Relaxed structures from a DFT study of an O vacancy near the interface of amorphous Al2O3 on amorphous InGaZnO4

They can include metastable forms and reference structures, such as a clean host or a free molecule. Learned potentials proposed many of the starting structures, and made any amorphous part.

A reaction's end (Al52Ga20HIn20O157Zn20, charge +1), relaxed in HSE06:
270
Lattice="11 0 0 0 11 0 0 0 25.6374" pbc="T T T"
O 7.582 9.49 0.235
O 0.273 9.927 0.203
Ga 8.299 3.755 0.293
In 2.571 3.972 0.476
O 5.657 7.208 0.529
Zn 6.908 0.252 0.66
Zn 3.569 0.573 0.665
Ga 5.677 5.337 1.047
In 3.577 7.549 1.034
O 8.957 5.337 1.054
O 1.409 7.727 1.091
In 9.415 9.096 1.051
O 5.857 3.268 1.172
In 10.947 6.15 1.159
O 3.826 5.425 1.256
O 3.078 2.241 1.627
O 9.088 2.693 1.608
Zn 10.99 2.905 1.621
O 3.346 9.83 1.561
O 0.403 0.972 1.721
Zn 1.468 9.672 1.806
O 0.917 4.492 2.179
O 5.801 0.319 2.314
O 9.662 7.541 2.509
O 8.807 10.585 2.475
Ga 5.809 2.139 2.56
O 6.368 5.617 2.829
Zn 8.427 5.811 2.91
O 4.304 7.727 3.044
Ga 10.373 0.308 3.075
Ga 2.851 2.044 3.423
In 4.27 9.902 3.448
Zn 8.853 2.877 3.512
O 0.411 9.735 3.471
O 1.069 6.733 3.687
O 7.163 2.073 3.809
O 4.603 2.692 3.875
Ga 10.749 7.988 3.943
Zn 4.999 4.704 3.962
Ga 1.36 4.891 3.961
O 2.903 0.367 4.108
In 7.378 10.932 4.124
O 9.291 4.576 4.245
Zn 2.889 7.138 4.234
In 6.01 7.361 4.283
O 1.649 3.026 4.356
O 6.02 9.418 4.403
O 10.121 1.474 4.471
O 3.217 5.205 4.559
O 7.886 6.933 5.001
Zn 1.612 10.198 5.018
O 2.972 8.846 5.108
Ga 5.706 2.43 5.495
O 6.167 4.236 5.509
O 8.745 10.084 5.484
Zn 0.139 2.975 5.666
O 10.624 8.132 5.735
O 6.579 0.906 5.939
O 0.862 4.929 5.878
In 8.233 5.037 5.935
O 5.059 6.868 6.121
In 2.795 4.061 6.37
In 9.772 0.552 6.457
O 4.145 2.347 6.586
In 8.648 8.251 6.56
Zn 0.275 6.559 6.707
O 0.821 10.755 6.715
In 3.858 8.318 6.918
O 9.749 2.603 7.031
Zn 2.742 0.965 7.109
O 1.501 2.551 7.177
O 4.144 10.419 7.288
Zn 5.629 5.417 7.372
O 9.386 6.328 7.357
O 1.731 7.718 7.601
In 6.362 10.84 7.662
O 7.428 4.442 7.764
O 7.064 8.843 7.816
Ga 0.822 9.329 7.906
O 3.992 4.517 8.008
O 8.441 0.435 8.122
In 8.085 2.561 8.473
Ga 4.418 2.735 8.552
O 10.134 9.07 8.639
O 6.086 1.898 8.658
In 0.252 3.014 8.804
Zn 8.555 5.513 8.987
O 4.187 8.349 9.017
O 3.326 1.192 9.13
Ga 3.878 10.25 9.176
O 5.914 6.126 9.276
O 1.97 9.79 9.35
O 10.96 1.117 9.608
O 9.429 3.782 9.611
Zn 2.26 7.623 9.566
In 6.278 8.154 9.632
O 5.682 10.402 9.79
In 9.367 10.899 9.934
O 1.696 3.884 9.993
Ga 9.987 7.892 10.12
Zn 1.661 0.514 10.183
O 8.334 7.038 10.219
O 4.533 3.44 10.37
Ga 4.696 5.3 10.358
O 0.498 6.93 10.38
Zn 6.138 1.253 10.562
O 8.093 1.459 10.591
O 3.215 6.442 10.765
Ga 2.882 3.002 11.174
O 9.749 9.36 11.286
In 1.246 5.337 11.561
In 9.208 2.82 11.668
O 2.194 1.411 11.765
Zn 7.542 6.215 11.937
O 5.871 8.497 11.929
O 3.366 9.373 11.906
O 5.442 5.936 12.028
Ga 4.206 7.524 11.998
O 10.956 3.698 12.153
O 5.28 1.228 12.272
O 8.126 4.465 12.405
Zn 4.986 10.347 12.407
O 2.858 4.254 12.492
O 10.162 1.163 12.861
Ga 0.99 1.295 13.142
Ga 9.791 8.878 13.059
O 8.29 7.705 13.186
Zn 4.358 4.892 13.425
O 0.551 8.256 13.431
Ga 2.276 9.129 13.385
O 3.258 7.342 13.54
O 0.635 5.565 13.639
Ga 6.679 8.415 13.699
Ga 5.935 2.032 13.751
O 7.782 2.173 13.895
Al 0.019 3.967 13.894
O 1.501 10.753 14.007
O 5.872 3.843 14.06
Al 7.779 4.026 14.074
O 6.252 10.156 14.082
O 1.051 2.635 14.381
O 9.467 9.886 14.537
Al 0.691 6.937 14.63
In 9.31 1.015 14.809
O 9.509 3.888 14.851
O 7.468 5.535 15.059
O 5.739 7.576 15.158
O 3.059 9.195 15.171
Al 3.635 7.472 15.346
O 5.328 1.402 15.43
O 4.133 5.664 15.38
O 10.224 7.185 15.561
Al 6.211 10.883 15.686
Al 5.828 5.567 15.825
O 1.977 6.721 15.769
Al 1.901 10.4 15.752
O 3.079 3.369 15.934
Al 8.699 6.399 16.012
Al 9.817 8.918 15.963
Al 1.4 2.503 16.157
Al 2.5 5.029 16.172
O 7.861 0.198 16.255
O 2.227 0.969 16.383
O 10.534 1.844 16.415
O 8.211 8.149 16.371
Al 4.581 2.678 16.492
O 0.714 4.236 16.457
O 0.378 9.646 16.463
Al 9.869 3.537 16.678
O 5.76 4.013 16.811
Al 6.475 8.128 16.782
O 5.563 9.687 16.814
O 8.107 2.7 17.201
O 8.885 5.078 17.202
O 3.955 7.67 17.309
O 6.527 6.398 17.369
Al 7.306 4.162 17.623
Al 7.942 1.069 17.789
Al 4.182 9.319 17.846
O 2.677 10.11 17.753
O 2.601 5.236 17.934
O 4.279 1.856 18.006
Al 2.607 0.992 18.236
O 1.525 2.514 18.178
Al 0.886 9.566 18.19
Al 2.736 6.907 18.382
O 10.257 3.448 18.543
Al 1.131 4.311 18.509
H 7.981 8.597 18.545
O 1.313 7.915 18.594
O 6.513 0.488 18.663
O 7.018 8.509 18.671
Al 10.878 1.776 18.79
O 10.117 9.097 18.772
O 0.857 0.195 18.923
O 9.306 0.789 18.863
O 0.08 5.72 18.875
Al 7.186 6.576 19.086
Al 9.467 4.985 19.23
O 7.426 4.683 19.307
O 8.899 6.765 19.287
Al 10.641 7.396 19.299
Al 5.114 1.431 19.538
O 4.701 9.3 19.592
Al 9.261 10.29 19.841
Al 6.487 10.027 19.878
O 3.404 0.713 19.954
O 3.481 6.806 19.996
O 1.834 4.296 20.329
O 5.955 6.374 20.315
O 5.954 2.802 20.451
O 0.425 1.903 20.557
Al 0.879 0.17 20.796
Al 6.097 4.603 20.802
Al 4.932 7.767 20.763
O 1.918 9.667 20.831
O 5.742 0.362 20.939
O 9.744 4.691 20.967
Al 2.936 5.499 21.038
O 10.989 7.419 21.033
Al 3.653 10.244 21.026
O 10.287 10.466 21.221
O 6.399 8.798 21.358
Al 1.309 3.054 21.467
O 4.348 4.564 21.622
Al 6.639 1.72 21.805
Al 0.043 5.742 21.831
Al 1.494 8.15 21.765
O 3.757 8.508 21.932
O 1.844 6.365 22.132
Al 7.713 9.697 22.096
O 8.268 2.393 22.238
O 7.145 4.868 22.29
Al 8.832 4.223 22.418
O 2.673 2.455 22.483
O 1.027 0.377 22.585
O 0.498 4.048 22.649
O 3.889 10.979 22.745
Al 4.131 3.348 22.897
O 7.122 0.168 23.039
Al 10.585 10.251 22.982
O 5.6 2.373 23.116
O 9.769 5.921 23.11
O 9.066 9.081 23.056
Al 2.483 0.866 23.312
O 0.712 8.819 23.283
O 5.042 6.588 23.367
Al 4.173 8.055 23.584
Al 6.531 5.811 23.677
Al 5.406 10.943 23.688
Al 8.659 1.704 23.849
Al 9.277 7.448 23.786
O 9.989 0.564 24.208
O 9.312 3.549 24.188
O 7.574 7.17 24.186
O 5.422 9.222 24.19
Al 0.087 3.961 24.329
O 4.055 3.503 24.654
O 2.849 8.112 24.711
O 2.156 0.574 24.972
Al 5.717 2.705 25.02
Al 1.05 8.395 25.01
O 6.633 4.638 25.051
O 5.214 0.859 25.212
O 7.497 2.01 25.175
O 0.99 5.163 25.218
O 10.263 7.664 25.245
Al 6.573 8.273 25.153
O 0.585 2.602 25.331
Al 0.449 0.775 25.5
